Relaxed structures from a DFT study of the ligand transfer F* + AlCl(CH3)2 → Cl* + AlF(CH3)2, which hands Cl to a top Zn atom (originally bonded to 4 F and 1 O; already with 1 Cl in place of as many F) on fluorinated wurtzite ZnO(10-10), with 11.9 F per nm²

They can include metastable forms and reference structures, such as a clean host or a free molecule. Learned potentials proposed many of the starting structures, and made any amorphous part.

A slab (ClF31O48Zn64), relaxed in r2SCAN+rVV10 with the first 72 atoms held:
144
Lattice="12.232 0 0 -5.4269 10.9622 0 0 0 30" pbc="T T F"
F 7.604 2.604 6
F 3.189 5.344 6
F -1.225 8.085 6
F 6.592 10.825 6
F 5.708 0.108 6.566
F 1.293 2.848 6.566
F 9.11 5.589 6.566
F 4.696 8.329 6.566
Zn 0.763 1.065 7.164
Zn 8.58 3.806 7.164
Zn 4.166 6.546 7.164
Zn -0.249 9.287 7.164
Zn 6.806 1.475 7.353
Zn 2.391 4.216 7.353
Zn -2.023 6.957 7.353
Zn 5.794 9.697 7.353
O 2.419 0.333 7.753
O 10.237 3.073 7.753
O 5.822 5.814 7.753
O 1.407 8.554 7.753
F 8.484 0.379 7.923
F 4.069 3.119 7.923
F -0.345 5.86 7.923
F 7.472 8.6 7.923
O 11.643 0.29 8.563
Zn 10.093 1.431 8.645
O 7.228 3.031 8.563
Zn 5.678 4.171 8.645
O 2.813 5.771 8.563
Zn 1.264 6.912 8.645
O -1.601 8.512 8.563
Zn -3.151 9.652 8.645
Zn 3.641 1.34 8.679
Zn -0.774 4.081 8.679
Zn 7.043 6.822 8.679
Zn 2.629 9.562 8.679
F 5.519 0.695 8.988
F 1.105 3.436 8.988
F 8.922 6.176 8.988
F 4.507 8.917 8.988
Zn 12.2 0.006 10.413
Zn 7.785 2.747 10.413
Zn 3.371 5.487 10.413
Zn -1.044 8.228 10.413
O 9.46 1.704 10.505
O 5.045 4.444 10.505
O 0.63 7.185 10.505
O -3.784 9.925 10.505
O 3.331 1.725 10.573
O -1.083 4.466 10.573
O 6.734 7.206 10.573
O 2.319 9.947 10.573
Zn 6.114 0.017 10.766
Zn 1.699 2.757 10.766
Zn -2.716 5.498 10.766
Zn 5.102 8.238 10.766
Zn 9.171 0.023 11.44
Zn 10.832 2.724 11.447
Zn 4.756 2.763 11.44
Zn 0.342 5.504 11.44
Zn 6.417 5.465 11.447
Zn -4.073 8.244 11.44
Zn 2.002 8.205 11.447
Zn -2.412 10.946 11.447
O 0.27 1.677 11.48
O 6.446 1.766 11.519
O 8.087 4.417 11.48
O 2.031 4.507 11.519
O -2.384 7.247 11.519
O 3.673 7.158 11.48
O -0.742 9.898 11.48
O 5.433 9.988 11.519
O 2.48 0.295 13.341
O 8.663 0.386 13.31
Zn 0.796 1.329 13.347
O 10.297 3.031 13.344
O 4.249 3.13 13.308
O 5.893 5.776 13.345
O -0.164 5.871 13.31
Zn 4.206 6.803 13.344
O 1.466 8.518 13.339
O 7.658 8.603 13.31
Zn -0.216 9.552 13.347
Zn 6.985 1.406 13.374
Zn 8.614 4.069 13.351
Zn 2.573 4.151 13.374
Zn -1.843 6.892 13.376
Zn 5.984 9.629 13.372
Zn -0.505 4.12 14.05
Zn 2.906 9.593 14.043
Zn 3.909 1.382 14.056
Zn 7.341 6.844 14.057
O 5.547 0.343 14.214
O 1.135 3.084 14.205
O 8.976 5.809 14.228
O 4.544 8.56 14.198
O 11.676 0.334 14.334
O 7.257 3.071 14.327
O 2.843 5.82 14.331
O -1.567 8.559 14.335
Zn 9.996 1.366 14.424
Zn 5.584 4.109 14.424
Zn 1.167 6.853 14.419
Zn -3.247 9.591 14.423
F 3.298 2.05 15.832
F 6.743 7.539 15.825
F 2.298 10.233 15.833
F -1.058 4.752 15.855
Zn 1.421 2.725 16.103
Zn 9.299 5.431 16.138
Zn 4.863 8.181 16.087
Zn 0.422 10.929 16.107
Zn 0.084 0.064 16.189
Zn 7.884 2.804 16.187
Zn 3.469 5.548 16.186
Zn -0.936 8.292 16.189
O 9.416 1.64 16.272
O 5.002 4.391 16.263
O 0.624 7.162 16.271
O -3.799 9.885 16.271
F 6.27 1.741 16.881
F 1.843 4.499 16.89
F -2.55 7.232 16.872
F 5.272 9.957 16.861
O 0.202 1.727 17.049
O 7.992 4.478 17.008
O 3.646 7.203 17.048
O -0.784 9.938 17.071
Zn 9.011 0.065 17.451
Zn 4.6 2.838 17.471
Zn 0.234 5.652 17.508
Zn 8.011 8.318 17.471
Zn 6.356 5.193 17.649
Zn 2.003 7.957 17.641
Zn 10.764 2.374 17.672
Zn -2.442 10.655 17.666
F 3.504 1.477 18.264
F 6.895 6.967 18.258
F 2.466 9.722 18.282
Cl -1.214 4.397 18.716
F 9.871 1.101 18.827
F 5.409 3.97 18.817
F 1.104 6.755 18.845
F -3.404 9.436 18.823

A slab (AlC2Cl2F31H6O48Zn64), relaxed in r2SCAN+rVV10 with the first 72 atoms held:
154
Lattice="12.232 0 0 -5.4269 10.9622 0 0 0 30" pbc="T T F"
F 7.604 2.604 6
F 3.189 5.344 6
F -1.225 8.085 6
F 6.592 10.825 6
F 5.708 0.108 6.566
F 1.293 2.848 6.566
F 9.11 5.589 6.566
F 4.696 8.329 6.566
Zn 0.763 1.065 7.164
Zn 8.58 3.806 7.164
Zn 4.166 6.546 7.164
Zn -0.249 9.287 7.164
Zn 6.806 1.475 7.353
Zn 2.391 4.216 7.353
Zn -2.023 6.957 7.353
Zn 5.794 9.697 7.353
O 2.419 0.333 7.753
O 10.237 3.073 7.753
O 5.822 5.814 7.753
O 1.407 8.554 7.753
F 8.484 0.379 7.923
F 4.069 3.119 7.923
F -0.345 5.86 7.923
F 7.472 8.6 7.923
O 11.643 0.29 8.563
Zn 10.093 1.431 8.645
O 7.228 3.031 8.563
Zn 5.678 4.171 8.645
O 2.813 5.771 8.563
Zn 1.264 6.912 8.645
O -1.601 8.512 8.563
Zn -3.151 9.652 8.645
Zn 3.641 1.34 8.679
Zn -0.774 4.081 8.679
Zn 7.043 6.822 8.679
Zn 2.629 9.562 8.679
F 5.519 0.695 8.988
F 1.105 3.436 8.988
F 8.922 6.176 8.988
F 4.507 8.917 8.988
Zn 12.2 0.006 10.413
Zn 7.785 2.747 10.413
Zn 3.371 5.487 10.413
Zn -1.044 8.228 10.413
O 9.46 1.704 10.505
O 5.045 4.444 10.505
O 0.63 7.185 10.505
O -3.784 9.925 10.505
O 3.331 1.725 10.573
O -1.083 4.466 10.573
O 6.734 7.206 10.573
O 2.319 9.947 10.573
Zn 6.114 0.017 10.766
Zn 1.699 2.757 10.766
Zn -2.716 5.498 10.766
Zn 5.102 8.238 10.766
Zn 9.171 0.023 11.44
Zn 10.832 2.724 11.447
Zn 4.756 2.763 11.44
Zn 0.342 5.504 11.44
Zn 6.417 5.465 11.447
Zn -4.073 8.244 11.44
Zn 2.002 8.205 11.447
Zn -2.412 10.946 11.447
O 0.27 1.677 11.48
O 6.446 1.766 11.519
O 8.087 4.417 11.48
O 2.031 4.507 11.519
O -2.384 7.247 11.519
O 3.673 7.158 11.48
O -0.742 9.898 11.48
O 5.433 9.988 11.519
O 2.494 0.296 13.346
O 8.653 0.379 13.313
Zn 0.796 1.301 13.332
O 10.298 3.031 13.346
O 4.259 3.14 13.315
Zn 8.611 4.064 13.348
O 5.893 5.774 13.343
O -0.146 5.874 13.322
Zn 4.2 6.792 13.347
O 1.463 8.505 13.347
O 7.659 8.617 13.306
Zn -0.208 9.557 13.345
Zn 6.977 1.411 13.376
Zn 2.576 4.161 13.382
Zn -1.824 6.892 13.367
Zn 5.979 9.63 13.368
Zn -0.484 4.11 14.035
Zn 7.329 6.857 14.032
Zn 2.903 9.586 14.046
Zn 3.905 1.402 14.076
O 5.54 0.345 14.219
O 1.136 3.052 14.158
O 8.967 5.827 14.188
O 4.546 8.559 14.182
O 11.674 0.327 14.34
O 7.26 3.072 14.33
O -1.57 8.563 14.324
Zn 9.995 1.361 14.415
O 2.865 5.815 14.355
Zn 1.191 6.842 14.45
Zn -3.248 9.598 14.418
Zn 5.586 4.117 14.452
F -1.09 4.791 15.817
F 6.762 7.545 15.82
F 3.301 2.086 15.856
F 2.263 10.149 15.854
Zn 1.407 2.678 16.061
Zn 9.262 5.455 16.081
Zn 4.879 8.156 16.06
Zn 0.402 10.958 16.116
Zn 0.079 0.043 16.192
Zn 7.871 2.783 16.193
Zn -0.973 8.335 16.174
O 9.404 1.604 16.265
O 5.061 4.42 16.302
Zn 3.454 5.487 16.265
O 0.596 7.209 16.316
O -3.78 9.89 16.277
F 1.585 4.59 16.502
F 6.261 1.748 16.874
F -2.538 7.227 16.871
F 5.275 9.931 16.866
O 8.061 4.448 17.012
O 3.604 7.224 16.986
O 0.201 1.711 17.051
O -0.77 9.942 17.103
Zn 9.014 0.051 17.449
Zn 0.135 5.626 17.404
Zn 1.992 8.043 17.534
Zn 8.032 8.327 17.469
Zn 4.587 2.912 17.588
Zn 10.749 2.348 17.652
Zn 6.431 5.165 17.662
Zn -2.433 10.671 17.686
F 6.954 6.951 18.249
F 3.535 1.46 18.306
F 2.464 9.741 18.316
F 3.222 4.421 18.37
Cl -1.254 4.37 18.688
F 9.883 1.08 18.829
F -3.391 9.436 18.835
F 5.749 3.813 18.875
Cl 1.236 6.659 19.319
H 4.658 7.101 19.481
Al 3.091 5.14 19.965
C 4.451 6.463 20.345
H 5.397 6.006 20.65
H 1.295 3.47 20.677
C 2.204 3.875 21.131
H 4.139 7.122 21.16
H 2.858 3.024 21.344
H 1.923 4.315 22.091

A slab (AlC2Cl2F31H6O48Zn64), relaxed in r2SCAN+rVV10 with the first 72 atoms held:
154
Lattice="12.232 0 0 -5.4269 10.9622 0 0 0 30" pbc="T T F"
F 7.604 2.604 6
F 3.189 5.344 6
F -1.225 8.085 6
F 6.592 10.825 6
F 5.708 0.108 6.566
F 1.293 2.848 6.566
F 9.11 5.589 6.566
F 4.696 8.329 6.566
Zn 0.763 1.065 7.164
Zn 8.58 3.806 7.164
Zn 4.166 6.546 7.164
Zn -0.249 9.287 7.164
Zn 6.806 1.475 7.353
Zn 2.391 4.216 7.353
Zn -2.023 6.957 7.353
Zn 5.794 9.697 7.353
O 2.419 0.333 7.753
O 10.237 3.073 7.753
O 5.822 5.814 7.753
O 1.407 8.554 7.753
F 8.484 0.379 7.923
F 4.069 3.119 7.923
F -0.345 5.86 7.923
F 7.472 8.6 7.923
O 11.643 0.29 8.563
Zn 10.093 1.431 8.645
O 7.228 3.031 8.563
Zn 5.678 4.171 8.645
O 2.813 5.771 8.563
Zn 1.264 6.912 8.645
O -1.601 8.512 8.563
Zn -3.151 9.652 8.645
Zn 3.641 1.34 8.679
Zn -0.774 4.081 8.679
Zn 7.043 6.822 8.679
Zn 2.629 9.562 8.679
F 5.519 0.695 8.988
F 1.105 3.436 8.988
F 8.922 6.176 8.988
F 4.507 8.917 8.988
Zn 12.2 0.006 10.413
Zn 7.785 2.747 10.413
Zn 3.371 5.487 10.413
Zn -1.044 8.228 10.413
O 9.46 1.704 10.505
O 5.045 4.444 10.505
O 0.63 7.185 10.505
O -3.784 9.925 10.505
O 3.331 1.725 10.573
O -1.083 4.466 10.573
O 6.734 7.206 10.573
O 2.319 9.947 10.573
Zn 6.114 0.017 10.766
Zn 1.699 2.757 10.766
Zn -2.716 5.498 10.766
Zn 5.102 8.238 10.766
Zn 9.171 0.023 11.44
Zn 10.832 2.724 11.447
Zn 4.756 2.763 11.44
Zn 0.342 5.504 11.44
Zn 6.417 5.465 11.447
Zn -4.073 8.244 11.44
Zn 2.002 8.205 11.447
Zn -2.412 10.946 11.447
O 0.27 1.677 11.48
O 6.446 1.766 11.519
O 8.087 4.417 11.48
O 2.031 4.507 11.519
O -2.384 7.247 11.519
O 3.673 7.158 11.48
O -0.742 9.898 11.48
O 5.433 9.988 11.519
O 2.494 0.296 13.345
O 8.653 0.38 13.313
Zn 0.796 1.301 13.332
O 10.298 3.031 13.346
O 4.259 3.139 13.316
Zn 8.611 4.064 13.348
O 5.892 5.773 13.343
O -0.146 5.874 13.322
Zn 4.201 6.793 13.347
O 1.463 8.505 13.347
O 7.658 8.617 13.305
Zn -0.208 9.557 13.346
Zn 6.977 1.411 13.376
Zn 2.576 4.16 13.382
Zn -1.824 6.891 13.367
Zn 5.978 9.63 13.369
Zn -0.484 4.109 14.035
Zn 7.328 6.857 14.031
Zn 2.903 9.586 14.046
Zn 3.905 1.401 14.076
O 5.541 0.345 14.219
O 1.136 3.051 14.158
O 8.966 5.827 14.188
O 4.546 8.558 14.184
O 11.674 0.328 14.34
O 7.26 3.072 14.33
O -1.571 8.563 14.323
Zn 9.994 1.362 14.415
O 2.865 5.816 14.354
Zn 1.191 6.842 14.449
Zn -3.249 9.598 14.418
Zn 5.585 4.117 14.453
F -1.092 4.791 15.817
F 6.763 7.545 15.819
F 3.299 2.079 15.858
F 2.265 10.153 15.853
Zn 1.407 2.678 16.062
Zn 9.26 5.455 16.08
Zn 4.879 8.154 16.062
Zn 0.404 10.957 16.116
Zn 0.08 0.044 16.192
Zn 7.87 2.784 16.194
Zn -0.973 8.335 16.173
O 9.404 1.606 16.266
O 5.059 4.417 16.302
Zn 3.454 5.487 16.262
O 0.597 7.209 16.315
O -3.781 9.89 16.276
F 1.584 4.592 16.501
F 6.261 1.747 16.874
F -2.538 7.227 16.87
F 5.275 9.931 16.864
O 8.058 4.45 17.013
O 3.608 7.22 16.992
O 0.201 1.711 17.052
O -0.769 9.942 17.101
Zn 9.015 0.05 17.448
Zn 0.133 5.627 17.403
Zn 1.994 8.04 17.535
Zn 8.031 8.327 17.468
Zn 4.586 2.91 17.587
Zn 10.749 2.349 17.652
Zn 6.428 5.164 17.666
Zn -2.431 10.67 17.684
F 3.535 1.458 18.308
F 6.947 6.954 18.25
F 2.464 9.74 18.314
F 3.218 4.41 18.37
Cl -1.26 4.372 18.687
F 9.886 1.076 18.829
F -3.388 9.433 18.832
F 5.75 3.809 18.875
Cl 1.233 6.659 19.317
H 4.73 7.022 19.523
Al 3.07 5.119 19.968
C 4.447 6.413 20.385
H 1.255 3.451 20.635
H 5.354 5.926 20.756
C 2.15 3.858 21.113
H 4.113 7.104 21.165
H 2.798 3.008 21.348
H 1.843 4.301 22.063

A slab (AlC2Cl2F31H6O48Zn64), relaxed in r2SCAN+rVV10 with the first 72 atoms held:
154
Lattice="12.232 0 0 -5.4269 10.9622 0 0 0 30" pbc="T T F"
F 7.604 2.604 6
F 3.189 5.344 6
F -1.225 8.085 6
F 6.592 10.825 6
F 5.708 0.108 6.566
F 1.293 2.848 6.566
F 9.11 5.589 6.566
F 4.696 8.329 6.566
Zn 0.763 1.065 7.164
Zn 8.58 3.806 7.164
Zn 4.166 6.546 7.164
Zn -0.249 9.287 7.164
Zn 6.806 1.475 7.353
Zn 2.391 4.216 7.353
Zn -2.023 6.957 7.353
Zn 5.794 9.697 7.353
O 2.419 0.333 7.753
O 10.237 3.073 7.753
O 5.822 5.814 7.753
O 1.407 8.554 7.753
F 8.484 0.379 7.923
F 4.069 3.119 7.923
F -0.345 5.86 7.923
F 7.472 8.6 7.923
O 11.643 0.29 8.563
Zn 10.093 1.431 8.645
O 7.228 3.031 8.563
Zn 5.678 4.171 8.645
O 2.813 5.771 8.563
Zn 1.264 6.912 8.645
O -1.601 8.512 8.563
Zn -3.151 9.652 8.645
Zn 3.641 1.34 8.679
Zn -0.774 4.081 8.679
Zn 7.043 6.822 8.679
Zn 2.629 9.562 8.679
F 5.519 0.695 8.988
F 1.105 3.436 8.988
F 8.922 6.176 8.988
F 4.507 8.917 8.988
Zn 12.2 0.006 10.413
Zn 7.785 2.747 10.413
Zn 3.371 5.487 10.413
Zn -1.044 8.228 10.413
O 9.46 1.704 10.505
O 5.045 4.444 10.505
O 0.63 7.185 10.505
O -3.784 9.925 10.505
O 3.331 1.725 10.573
O -1.083 4.466 10.573
O 6.734 7.206 10.573
O 2.319 9.947 10.573
Zn 6.114 0.017 10.766
Zn 1.699 2.757 10.766
Zn -2.716 5.498 10.766
Zn 5.102 8.238 10.766
Zn 9.171 0.023 11.44
Zn 10.832 2.724 11.447
Zn 4.756 2.763 11.44
Zn 0.342 5.504 11.44
Zn 6.417 5.465 11.447
Zn -4.073 8.244 11.44
Zn 2.002 8.205 11.447
Zn -2.412 10.946 11.447
O 0.27 1.677 11.48
O 6.446 1.766 11.519
O 8.087 4.417 11.48
O 2.031 4.507 11.519
O -2.384 7.247 11.519
O 3.673 7.158 11.48
O -0.742 9.898 11.48
O 5.433 9.988 11.519
O 8.663 0.391 13.308
Zn 0.805 1.334 13.349
O 4.241 3.134 13.307
Zn 8.608 4.034 13.331
O 5.889 5.774 13.343
O -0.155 5.879 13.32
Zn 4.202 6.796 13.342
O 1.47 8.514 13.342
O 7.679 8.605 13.322
Zn -0.217 9.547 13.349
O 2.48 0.286 13.352
Zn 6.988 1.411 13.365
O 10.31 3.03 13.35
Zn 2.563 4.156 13.377
Zn -1.843 6.901 13.382
Zn 6.003 9.624 13.365
Zn 7.35 6.84 14.042
Zn 2.912 9.594 14.025
Zn 3.902 1.385 14.058
Zn -0.512 4.137 14.07
O 5.549 0.355 14.18
O 1.126 3.092 14.218
O 8.969 5.774 14.161
O 4.548 8.563 14.177
O 11.671 0.337 14.316
O 7.254 3.066 14.339
O 2.837 5.823 14.338
Zn 9.998 1.365 14.416
Zn 5.58 4.108 14.421
Zn 1.16 6.866 14.445
O -1.531 8.548 14.354
Zn -3.213 9.575 14.459
F 3.299 2.07 15.838
F 6.714 7.493 15.811
F 2.296 10.199 15.829
F -1.061 4.842 15.877
Zn 1.421 2.753 16.121
Zn 9.238 5.394 16.07
Zn 4.868 8.173 16.056
Zn 0.429 10.939 16.06
Zn 0.069 0.077 16.162
Zn 7.875 2.792 16.198
Zn 3.462 5.529 16.186
O 9.416 1.633 16.267
O 5.004 4.384 16.266
O 0.676 7.182 16.334
Zn -0.977 8.252 16.278
O -3.824 9.909 16.294
F -2.79 7.293 16.485
F 5.268 9.95 16.844
F 6.273 1.729 16.893
F 1.806 4.536 16.909
O 0.213 1.723 17.046
O 7.997 4.457 17.038
O 3.685 7.183 17.049
O -0.831 9.99 16.971
Zn 9.02 0.063 17.432
Zn 4.603 2.829 17.478
Zn 0.156 5.705 17.55
Zn 7.994 8.32 17.455
Zn 6.351 5.199 17.643
Zn 2.057 7.982 17.588
Zn 10.769 2.337 17.672
Zn -2.457 10.675 17.655
F 3.471 1.494 18.276
F 6.894 6.971 18.266
F 2.491 9.728 18.281
F -1.173 7.387 18.368
F 9.877 1.07 18.832
F 5.405 3.974 18.818
Cl -1.174 4.3 18.754
F -3.286 9.334 18.822
H 0.25 10.195 19.321
Cl 1.379 6.74 19.476
Al -0.744 7.899 19.994
C -0.248 9.763 20.19
H -1.139 10.365 20.398
H 0.422 9.896 21.046
H -2.72 6.929 21.236
H -1.405 5.765 21.293
C -1.635 6.831 21.34
H -1.381 7.179 22.345

A slab (Cl2F30O48Zn64), relaxed in r2SCAN+rVV10 with the first 72 atoms held:
144
Lattice="12.232 0 0 -5.4269 10.9622 0 0 0 30" pbc="T T F"
F 7.604 2.604 6
F 3.189 5.344 6
F -1.225 8.085 6
F 6.592 10.825 6
F 5.708 0.108 6.566
F 1.293 2.848 6.566
F 9.11 5.589 6.566
F 4.696 8.329 6.566
Zn 0.763 1.065 7.164
Zn 8.58 3.806 7.164
Zn 4.166 6.546 7.164
Zn -0.249 9.287 7.164
Zn 6.806 1.475 7.353
Zn 2.391 4.216 7.353
Zn -2.023 6.957 7.353
Zn 5.794 9.697 7.353
O 2.419 0.333 7.753
O 10.237 3.073 7.753
O 5.822 5.814 7.753
O 1.407 8.554 7.753
F 8.484 0.379 7.923
F 4.069 3.119 7.923
F -0.345 5.86 7.923
F 7.472 8.6 7.923
O 11.643 0.29 8.563
Zn 10.093 1.431 8.645
O 7.228 3.031 8.563
Zn 5.678 4.171 8.645
O 2.813 5.771 8.563
Zn 1.264 6.912 8.645
O -1.601 8.512 8.563
Zn -3.151 9.652 8.645
Zn 3.641 1.34 8.679
Zn -0.774 4.081 8.679
Zn 7.043 6.822 8.679
Zn 2.629 9.562 8.679
F 5.519 0.695 8.988
F 1.105 3.436 8.988
F 8.922 6.176 8.988
F 4.507 8.917 8.988
Zn 12.2 0.006 10.413
Zn 7.785 2.747 10.413
Zn 3.371 5.487 10.413
Zn -1.044 8.228 10.413
O 9.46 1.704 10.505
O 5.045 4.444 10.505
O 0.63 7.185 10.505
O -3.784 9.925 10.505
O 3.331 1.725 10.573
O -1.083 4.466 10.573
O 6.734 7.206 10.573
O 2.319 9.947 10.573
Zn 6.114 0.017 10.766
Zn 1.699 2.757 10.766
Zn -2.716 5.498 10.766
Zn 5.102 8.238 10.766
Zn 9.171 0.023 11.44
Zn 10.832 2.724 11.447
Zn 4.756 2.763 11.44
Zn 0.342 5.504 11.44
Zn 6.417 5.465 11.447
Zn -4.073 8.244 11.44
Zn 2.002 8.205 11.447
Zn -2.412 10.946 11.447
O 0.27 1.677 11.48
O 6.446 1.766 11.519
O 8.087 4.417 11.48
O 2.031 4.507 11.519
O -2.384 7.247 11.519
O 3.673 7.158 11.48
O -0.742 9.898 11.48
O 5.433 9.988 11.519
O 2.481 0.293 13.343
O 8.661 0.386 13.308
Zn 0.799 1.329 13.346
O 10.297 3.034 13.345
O 4.248 3.131 13.308
O 5.893 5.776 13.346
O -0.162 5.875 13.308
Zn 4.205 6.8 13.344
O 1.464 8.516 13.338
O 7.661 8.599 13.312
Zn -0.216 9.552 13.348
Zn 6.983 1.406 13.373
Zn 8.611 4.072 13.353
Zn 2.573 4.153 13.374
Zn -1.842 6.893 13.377
Zn 5.988 9.626 13.371
Zn -0.504 4.124 14.044
Zn 2.907 9.591 14.035
Zn 3.909 1.383 14.057
Zn 7.342 6.84 14.061
O 5.546 0.343 14.212
O 1.134 3.086 14.205
O 8.981 5.81 14.23
O 4.545 8.559 14.192
O 11.677 0.334 14.331
O 7.251 3.073 14.323
O 2.838 5.821 14.332
O -1.56 8.555 14.343
Zn 9.998 1.364 14.415
Zn 5.579 4.111 14.431
Zn 1.162 6.857 14.427
Zn -3.24 9.586 14.424
F 3.295 2.054 15.832
F -1.033 4.793 15.848
F 6.735 7.53 15.827
F 2.291 10.216 15.823
Zn 1.42 2.73 16.101
Zn 9.309 5.434 16.144
Zn 4.859 8.181 16.081
Zn 0.424 10.932 16.106
Zn 0.09 0.058 16.182
Zn 7.885 2.807 16.181
Zn 3.447 5.556 16.191
Zn -0.929 8.294 16.202
O 9.412 1.639 16.263
O 4.98 4.4 16.266
O 0.634 7.162 16.29
O -3.798 9.877 16.271
F 5.274 9.957 16.85
F 6.268 1.747 16.874
F 1.811 4.511 16.903
F -2.546 7.234 16.881
O 0.211 1.72 17.046
O 7.965 4.494 16.971
O 3.626 7.219 17.041
O -0.788 9.948 17.067
Zn 9.015 0.073 17.435
Zn 4.6 2.84 17.472
Zn 0.198 5.655 17.523
Zn 8.011 8.319 17.475
Zn 6.343 5.204 17.642
Zn 10.768 2.349 17.665
Zn 2.003 7.986 17.658
Zn -2.445 10.659 17.669
F 3.498 1.484 18.265
F 6.889 6.974 18.262
F 2.458 9.768 18.276
Cl -1.338 4.376 18.667
F 9.894 1.074 18.825
F 5.426 3.963 18.814
F -3.413 9.446 18.826
Cl 0.957 6.879 19.329
